Relaxed structures: GaSb/In0.1875Al0.8125As0.6875Sb0.3125 on GaSb(001)

Each layer is strained to the substrate's lattice, and an alloy is one quasirandom cell.

A superlattice of the two layers (Al20As18Ga24In4Sb30), relaxed in r2SCAN:
96
Lattice="8.6394 0 0 0 8.6394 0 0 0 35.3344" pbc="T T T"
Ga 0.005 0.007 0.697
Ga 4.322 0.016 0.676
Ga 0.034 4.319 0.744
Ga 4.3 4.313 0.761
Sb 2.168 0.012 2.232
Sb 6.478 0.009 2.227
Sb 2.163 4.316 2.304
Sb 6.489 4.318 2.254
Ga 2.163 2.147 3.803
Ga 6.485 2.159 3.784
Ga 2.166 6.5 3.789
Ga 6.482 6.487 3.773
Sb -0.001 2.154 5.33
Sb 4.327 2.156 5.33
Sb 0 6.489 5.32
Sb 4.327 6.487 5.324
Ga 4.323 0.001 6.869
Ga 8.638 -0.001 6.866
Ga 0 4.323 6.859
Ga 4.321 4.323 6.863
Sb 2.158 0 8.4
Sb 6.483 0 8.4
Sb 2.159 4.322 8.404
Sb 6.482 4.322 8.404
Ga 2.156 2.157 9.942
Ga 6.483 2.155 9.937
Ga 2.157 6.484 9.944
Ga 6.482 6.487 9.938
Sb 4.323 2.146 11.47
Sb 8.635 2.155 11.485
Sb 4.323 6.494 11.472
Sb 8.634 6.487 11.484
Ga 4.319 0 13.039
Ga 8.637 0 13.038
Ga 4.329 4.32 12.975
Ga 8.626 4.322 13.013
Sb 2.178 4.324 14.495
Sb 6.456 4.32 14.546
Sb 6.479 0 14.587
Sb 2.157 8.638 14.58
Ga 2.175 2.203 16.062
Ga 6.457 2.177 16.11
Ga 2.177 6.439 16.073
Ga 6.456 6.463 16.112
Sb 0.017 2.272 17.582
Sb 0.014 6.363 17.594
Sb 4.292 2.176 17.652
Sb 4.296 6.463 17.664
In 0.098 0.004 19.173
Al 4.206 0.006 19.19
Al 4.308 4.313 19.248
Al 0.009 4.311 19.286
As 2.185 4.311 20.619
As 6.453 4.304 20.604
As 2.251 0.005 20.704
Sb 6.395 0.015 20.692
Al 2.202 2.175 21.993
Al 6.451 6.352 22.026
Al 2.197 6.461 21.962
Al 6.443 2.287 22.086
As 0.017 6.379 23.225
As 0.033 2.257 23.275
As 4.309 6.462 23.347
As 4.287 2.169 23.433
Al 0.095 4.339 24.638
Al 4.217 4.357 24.689
In 8.626 8.619 24.694
Al 4.32 8.588 24.751
As 2.143 4.44 26.024
Sb 6.485 4.331 26.115
As 2.235 8.52 26.123
As 6.396 8.601 26.198
Al 6.442 2.062 27.546
In 2.191 2.198 27.452
Al 2.091 6.44 27.519
Al 6.552 6.545 27.64
As 0.038 6.388 28.973
Sb 8.582 2.238 29.067
Sb 4.281 6.468 29.087
Sb 4.367 2.17 29.187
In 0.11 8.525 30.545
Al 0.001 4.441 30.569
Al 4.326 4.355 30.704
Al 4.191 8.611 30.654
As 2.135 4.352 31.981
As 6.513 4.371 31.996
As 2.224 8.624 32.134
Sb 6.418 8.616 32.091
Al 2.153 2.206 33.349
Al 6.503 2.296 33.406
Al 2.174 6.448 33.393
Al 6.481 6.366 33.48
As 0.022 2.194 34.701
As 4.313 2.217 34.68
As 4.306 6.436 34.738
As 0.027 6.456 34.724
